Relaxed structures from a DFT study of Ga on Hf's site near the interface of amorphous HfO2 on amorphous InGaZn4O7

They can include metastable forms and reference structures, such as a clean host or a free molecule. Learned potentials proposed many of the starting structures, and made any amorphous part.

A periodic cell (Ga23Hf79In22O314Zn88, charge -1), relaxed in HSE06:
526
Lattice="11 11 0 -11 11 0 0 0 26.5684" pbc="T T T"
O -6.588 8.613 0.083
O 4.383 8.623 0.143
O -0.054 7.113 0.549
O -0.036 18.116 0.544
O 2.966 17.481 0.63
O 2.938 6.493 0.669
In 1.473 2.516 0.842
In 1.482 13.518 0.845
O -4.21 8.966 0.89
O 6.769 8.956 0.912
O -1.271 9.494 0.882
O -1.287 20.494 0.881
Zn 0.168 10.791 1.044
Zn 0.151 21.789 1.043
Zn -3.653 7.098 1.094
Zn -3.651 18.088 1.109
O -4.822 5.537 1.308
O -4.839 16.537 1.321
Zn -8.13 8.381 1.363
O -9.123 9.977 1.433
Zn -5.086 12.788 1.413
Zn 5.896 12.788 1.428
O 1.29 4.472 1.462
Zn 2.862 8.373 1.463
O 1.865 9.97 1.499
O -5.828 10.977 1.474
O 5.163 10.973 1.519
O 1.319 15.483 1.455
In -3 10.504 1.554
In 7.978 10.492 1.579
Zn 4.419 17.005 1.936
O -0.135 1.581 2.016
Zn 4.419 6.03 1.978
O -0.125 12.592 2.009
Zn -7.666 11.071 2.133
Zn -0.836 7.914 2.183
Zn 3.322 11.071 2.17
Zn -0.833 18.913 2.183
O -3.17 12.428 2.261
O 7.816 12.421 2.288
Zn 5.542 9.127 2.5
Zn -5.448 9.184 2.467
O -8.369 12.863 2.461
O 2.629 12.876 2.476
O -5.595 14.2 2.602
O 5.385 14.239 2.578
O -2.112 4.102 2.71
Zn -4.089 4.364 2.709
Ga -1.694 13.364 2.747
O -2.114 15.12 2.674
Zn -4.094 15.357 2.704
Ga -1.7 2.341 2.776
O -2.574 7.226 2.781
O -6.74 7.825 2.8
O -2.566 18.238 2.778
O 4.229 7.803 2.892
Zn 1.478 5.165 3.207
Zn 1.488 16.175 3.211
O 3.458 5.404 3.608
O 7.047 9.943 3.572
O -3.941 9.958 3.559
O 3.469 16.455 3.62
O 0.122 17.49 3.647
Zn 0.99 1.837 3.701
O 0.109 6.483 3.676
Zn 0.988 12.853 3.721
In -7.26 14.196 3.742
In 3.742 14.215 3.747
O -0.745 9.15 3.92
O -0.703 20.159 3.913
O -6.988 10.543 3.972
O 3.964 10.586 4.024
In -1.967 5.694 4.135
In -1.976 16.702 4.115
O 1.726 3.516 4.426
Zn -2.794 8.661 4.417
Zn -5.204 11.216 4.417
Zn 5.768 11.194 4.404
O 1.736 14.538 4.431
O -1.032 1.853 4.507
Zn 8.232 8.711 4.493
O -1.042 12.876 4.48
Ga 3.71 18.129 4.493
O -3.924 4.875 4.632
Ga 3.6 7.027 4.617
O 2.175 8.345 4.579
O -3.925 15.856 4.624
O 2.221 19.332 4.622
Zn -0.864 10.938 4.697
Ga 0.394 7.933 4.785
Zn 10.166 10.919 4.75
Ga 0.424 18.922 4.765
O 5.023 13.073 5.04
O -9.697 11.303 5.072
O 1.26 11.293 5.09
O -5.996 13.045 5.051
Ga -8.237 10.039 5.159
Ga 2.72 10.019 5.176
Zn -4.649 14.343 5.5
Zn 6.378 14.352 5.513
O -2.73 7.187 5.672
O -5.937 7.409 5.682
O 5.024 7.367 5.723
O -2.753 18.17 5.659
O -0.992 15.926 5.836
Zn 1.034 4.684 5.895
O -0.977 4.95 5.874
Zn 0.998 15.642 5.927
Zn -1.435 3.039 6.103
Zn -4.488 6.141 6.096
O 8.873 10.336 6.077
O -2.108 10.445 6.084
Zn -1.459 14.037 6.088
Zn -4.5 17.126 6.077
O 2.368 6.085 6.222
O 5.989 10.814 6.385
O -4.947 10.855 6.402
O 2.272 17.008 6.41
O 0.024 18.874 6.542
Ga 1.193 1.364 6.617
O 0.077 7.931 6.589
Ga 1.185 12.301 6.666
O 7.772 13.383 6.716
Zn 5.307 8.938 6.839
Zn -5.648 9 6.778
Zn -6.31 12.271 6.804
Zn 4.681 12.296 6.772
O -3.246 13.428 6.752
O 0.469 3.007 6.907
O 3.256 9.474 6.893
O -7.619 9.609 6.86
Ga 7.681 11.462 6.913
O 0.435 13.934 6.919
O -5.675 15.477 6.887
O 5.354 15.516 6.903
Ga -3.296 11.525 6.994
In -1.553 6.558 7.334
Zn -0.878 9.567 7.326
In -1.578 17.536 7.307
O 2.864 12.096 7.39
O -8.156 12.176 7.39
Zn -0.779 20.527 7.373
Zn 3.7 5.321 7.463
Zn 2.013 7.675 7.544
Zn 3.683 16.266 7.503
O 0.022 0.343 7.609
Zn 1.863 18.521 7.626
O 0.166 11.215 7.745
O -3.385 5.539 8.017
O -3.415 16.524 7.977
O 6.279 8.331 8.433
O -4.705 8.355 8.389
Ga -8.356 10.447 8.44
In -4.455 14.666 8.435
Ga 2.668 10.434 8.501
O -5.759 13.006 8.528
O 5.252 13.011 8.511
In 6.561 14.672 8.452
Zn 0.595 3.881 8.71
O -1.684 8.38 8.698
O 7.684 11.227 8.717
Zn 0.647 14.845 8.71
O -0.37 16.498 8.688
O -1.617 19.348 8.737
O 1.354 20.11 8.666
O -0.342 5.579 8.763
O 3.505 6.875 8.768
O -3.061 11.264 8.771
O 2.556 4.164 8.924
O 1.506 9.037 8.917
O 2.612 15.111 8.914
O 3.456 17.895 8.915
Zn 3.341 13.329 9.219
Zn -7.748 13.366 9.173
Ga 0.175 0.917 9.36
Zn -6.41 8.375 9.514
Ga 0.271 11.884 9.471
O 4.213 10.242 9.622
Zn 5.79 11.484 9.578
In -4.274 17.495 9.601
In -4.246 6.471 9.657
Zn 4.57 8.308 9.681
O -6.929 10.238 9.657
O -9.03 11.77 9.737
O -0.418 2.577 9.753
In 7.753 9.334 9.823
In -3.4 9.412 9.784
O 2.083 11.781 9.822
O -0.292 13.555 9.818
Zn -5.592 11.7 9.945
O 5.369 15.89 10.034
O -5.671 15.947 10.053
In -0.177 8.871 10.172
O 10.054 10.851 10.289
In -0.029 19.901 10.288
In 3.284 5.56 10.42
Zn -2.83 12.38 10.407
Zn 8.324 12.357 10.381
O 7.386 14.11 10.406
O -3.689 14.156 10.422
Ga -0.742 16.869 10.422
Ga -0.709 5.879 10.512
O -0.772 10.815 10.459
In 3.31 16.466 10.456
O -2.555 6.068 10.926
O -4.971 7.982 10.883
O 6.242 8.043 10.943
O -2.577 17.106 10.851
O -6.929 13.075 11.001
O 0.568 18.017 10.951
O 0.455 7.161 11.096
O -4.199 11.025 11.073
O 6.982 11.004 11.081
O 4.079 13.122 11.065
O -2.165 8.873 11.448
Zn 5.6 14.342 11.381
Zn -5.488 14.414 11.378
In 3.371 11.035 11.546
O -1.973 19.842 11.498
Zn -2.51 4.2 11.639
O 3.727 7.334 11.585
In -7.995 11.009 11.604
Zn -2.61 15.284 11.644
Zn -0.138 2.552 11.724
O -0.48 4.497 11.736
O -9.495 9.583 11.706
O -0.612 15.536 11.714
Zn -0.264 13.608 11.771
O 1.665 9.943 12.044
O 2.425 4.697 12.142
Zn 2.004 8.069 12.092
O 2.285 15.608 12.081
O 3.759 17.815 12.141
Zn 2.087 18.832 12.067
Zn -1.588 10.6 12.22
Zn 9.504 10.627 12.189
O -1.968 12.588 12.254
O 9.148 12.623 12.283
Zn 2.742 13.701 12.424
O 1.239 1.452 12.457
O -6.419 9.739 12.528
Zn -8.252 13.692 12.47
Zn -2.75 18.383 12.502
Zn -2.696 7.38 12.551
Ga -5.86 7.98 12.599
Ga 5.168 8.031 12.577
O 4.776 9.841 12.619
Zn -4.762 10.814 12.932
Zn 6.446 10.82 12.923
O 1.003 12.908 13.014
Zn 0.551 16.451 13.037
Zn 0.645 5.399 13.127
O -5.884 15.006 13.209
O 5.188 15.039 13.176
O 6.488 7.01 13.428
O -4.462 7.059 13.446
O -7.191 11.956 13.452
O 3.708 12.025 13.483
O -2.759 4.101 13.571
O -2.841 15.113 13.568
Zn 3.518 16.184 13.599
O 1.457 7.16 13.715
Zn 1.039 10.928 13.705
O 1.375 18.149 13.721
Zn 3.461 4.974 13.816
O -4.486 12.628 13.816
O 6.556 12.643 13.753
Ga -2.764 13.277 13.827
Ga 8.298 13.267 13.833
O -1.406 6.627 13.873
O -0.807 9.975 13.862
Zn -10.108 11.194 13.929
O -1.488 17.707 13.877
O -0.79 21.046 13.874
Zn -4.456 5.101 13.988
Zn -4.528 16.078 14.023
Zn -0.256 19.178 14.239
Zn -0.239 8.125 14.273
O -3.88 9.636 14.268
O 7.179 9.575 14.276
O 2.868 3.155 14.435
O 2.982 14.287 14.426
O 4.503 8.221 14.649
Zn -6.976 10.288 14.589
Zn 4.083 10.337 14.593
O 0.074 4.215 14.712
O -6.512 8.275 14.719
Hf -6.22 13.233 14.725
Hf 4.831 13.291 14.662
O -0.062 15.325 14.656
O 2.2 9.821 14.948
O -8.909 9.866 14.907
Hf 1.162 13.766 14.999
O -1.738 12.533 15.152
O 9.219 12.469 15.18
Hf -1.638 5.219 15.344
Hf -2.286 10.354 15.343
Ga 1.279 2.945 15.36
Hf 2.57 7.791 15.383
Hf 8.736 10.334 15.375
Hf -1.711 16.321 15.357
O 3.109 16.851 15.435
Hf 2.516 18.787 15.378
O 3.079 5.828 15.49
Hf -4.496 7.856 15.522
Hf 6.519 7.873 15.502
O 0.955 1.168 15.642
O -3.676 5.912 15.621
O 0.937 11.944 15.634
O -3.732 16.932 15.638
O 4.808 11.741 16.011
O -5.888 14.831 16.035
O 5.14 14.829 16.022
O 0.627 7.971 16.099
O -2.547 8.38 16.084
O -6.256 11.718 16.068
O 0.604 18.883 16.088
O -2.531 19.375 16.145
O -2.764 3.772 16.232
O -2.778 14.806 16.241
O -0.769 10.031 16.594
O 7.555 11.422 16.609
O -3.457 11.469 16.572
O -0.69 21.035 16.56
O 1.863 14.38 16.831
Hf 1.286 10.327 16.866
Hf -9.682 10.431 16.874
O 1.904 3.515 16.996
O 5.316 6.532 17.021
O -5.611 6.582 16.995
O -5.132 9.117 17.007
O 5.843 9.102 16.977
O -1.163 6.049 17.122
Hf 3.42 15.701 17.088
Hf 3.474 4.788 17.197
O -8.13 8.819 17.156
O 2.886 8.758 17.194
Hf -2.245 13.088 17.188
Hf 8.762 13.068 17.201
O -1.189 17.06 17.159
Hf -4.376 4.724 17.358
Hf -0.922 8.069 17.412
Hf -4.381 15.708 17.381
Hf -0.865 19.075 17.446
Hf -5.153 11.079 17.679
Hf 5.844 11.087 17.67
O -0.743 14.529 18.05
O -0.749 3.531 18.075
O 1.943 11.729 18.085
O -9.028 11.804 18.104
Hf 4.476 7.948 18.184
Hf -6.543 7.955 18.154
O -0.843 1.039 18.308
O -0.858 12.047 18.294
O -3.749 13.832 18.303
O 7.252 13.838 18.3
O 2.995 17.255 18.328
O 3.025 6.285 18.465
Hf 0.913 13.339 18.515
O -6.079 15.254 18.545
O 4.895 15.274 18.482
Hf 0.915 2.386 18.571
O 0.322 9.389 18.61
O 0.377 20.433 18.6
O -3.311 5.824 18.744
O -3.333 16.811 18.748
O -2.242 8.658 18.903
O -2.21 19.674 18.934
O -6.303 9.895 18.956
O 4.729 9.893 18.96
O -3.535 11.248 19.038
O 7.462 11.261 19.051
Hf -1.44 5.121 19.204
O -5.904 12.5 19.241
O 5.089 12.496 19.208
Hf -1.456 16.111 19.185
O 2.309 14.812 19.252
O 0.326 17.901 19.337
O 2.308 3.809 19.395
O 0.323 6.851 19.376
Hf -1.654 10.609 19.555
Hf 9.344 10.625 19.58
O -5.379 7.444 19.806
O 5.633 7.45 19.843
Hf -6.812 14.234 20.134
Hf 4.183 14.239 20.07
Hf 1.848 16.691 20.09
Hf 1.835 5.681 20.188
Hf -3.344 7.681 20.271
Hf 7.666 7.71 20.303
Hf -3.805 12.974 20.299
Hf 7.191 12.982 20.3
Hf 1.059 19.774 20.349
O -2.363 3.632 20.366
Hf 1.046 8.763 20.358
O -2.357 14.627 20.357
O 0.6 2 20.547
O 0.613 13.004 20.512
O -8.614 10.319 20.573
O 2.385 10.309 20.56
Hf -6.651 10.968 20.566
Hf 4.347 10.966 20.56
O 2.739 18.584 20.645
O -0.066 15.695 20.718
O -0.085 4.678 20.764
O 2.694 7.586 20.777
O -2.03 12.118 20.835
O -2.026 6.405 20.935
O 8.96 12.123 20.856
O -2.024 17.406 20.928
O -0.138 10.332 21.034
O -0.138 21.332 21.047
O -5.088 14.401 21.132
O 5.89 14.407 21.105
O -7.665 12.656 21.21
O 3.325 12.668 21.164
O 3.589 16.022 21.182
O 3.626 5.051 21.253
O -2.652 9.504 21.276
O 8.34 9.516 21.297
O -4.845 11.517 21.44
O 6.14 11.525 21.442
Hf -1.026 2.739 21.592
Hf -6.307 7.367 21.649
Hf -1.009 13.733 21.567
Hf 4.696 7.348 21.682
Hf -9.429 11.716 21.847
Hf 1.573 11.72 21.821
O -6.279 9.431 21.88
O 4.706 9.433 21.889
O -4.288 7.965 22.137
O -0.045 7.972 22.057
O -0.045 18.983 22.059
O 6.707 7.984 22.168
O 1.406 16.934 22.307
O 1.394 5.901 22.353
Hf -0.793 5.899 22.484
Hf -0.775 16.896 22.458
O -5.252 5.875 22.639
O 5.786 5.882 22.674
Hf -4.387 10.021 22.689
Hf 6.578 10.04 22.72
O -3.11 13.537 22.671
O 7.867 13.54 22.672
Hf -1.099 9.846 22.841
O -0.155 12.162 22.933
Hf -1.117 20.858 22.853
O -0.167 1.15 22.953
O 1.753 3.255 22.977
O -9.386 9.732 23.014
O 1.585 9.737 22.997
O 1.757 14.261 22.965
Hf -4.436 15.059 22.979
Hf 6.542 15.06 22.965
Hf 2.971 15.688 23.129
O -0.697 3.94 23.214
Hf 2.974 4.676 23.182
O -0.682 14.942 23.184
O 3.571 18.27 23.346
O -2.723 5.479 23.432
O 3.589 7.247 23.385
Hf 1.567 7.713 23.419
O -2.702 16.486 23.448
Hf 1.543 18.714 23.44
O -2.706 10.869 23.544
O 8.277 10.878 23.56
O -6.361 14.48 23.639
O 4.628 14.48 23.628
O -2.146 8.245 23.765
O -8.65 11.992 23.792
O 2.365 11.989 23.768
O -2.159 19.263 23.788
Hf -3.884 7.071 24.082
Hf -3.888 18.075 24.1
O -5.258 11.598 24.233
O 5.731 11.591 24.234
Hf 0.547 2.466 24.487
O -0.012 6.737 24.473
O -4.919 8.889 24.474
O 6.057 8.889 24.508
Hf 0.552 13.474 24.477
O -0.025 17.727 24.468
Hf -3.223 12.494 24.637
O -0.234 9.685 24.749
Hf 7.758 12.494 24.659
O -0.224 20.674 24.749
Hf 4.061 12.879 24.847
Zn -1.86 4.12 24.899
O 2.481 5.661 24.895
Hf -6.933 12.876 24.851
Zn -1.85 15.136 24.883
O 2.473 16.666 24.851
Hf -9.162 10.43 25.008
Hf 1.833 10.436 24.986
O -3.812 14.563 24.966
O 7.183 14.568 24.962
O -1.458 2.092 25.111
O -1.444 13.103 25.096
O -5.392 6.113 25.242
O 2.159 8.419 25.242
O 5.599 6.128 25.273
O 2.155 19.405 25.261
Hf -7.082 7.153 25.442
Hf 3.905 7.163 25.49
O 2.405 2.9 25.593
Hf -1.137 8.094 25.634
O 2.403 13.897 25.592
Hf -1.143 19.092 25.642
O -0.008 4.103 25.739
O -7.324 11.016 25.734
O 3.663 11.021 25.743
O -0.001 15.11 25.727
O -2.801 7 25.896
O -2.801 17.995 25.912
O 0.819 0.888 26.049
Hf -5.421 10.184 26.033
O 0.826 11.885 26.043
Hf 5.556 10.179 26.068
O -3.689 11.37 26.291
O 7.287 11.372 26.314
Zn -5.092 15.399 26.256
Zn 5.914 15.392 26.254
Hf 1.09 5.643 26.403
O -5.89 13.6 26.372
O 5.116 13.592 26.367
Hf 1.101 16.644 26.388
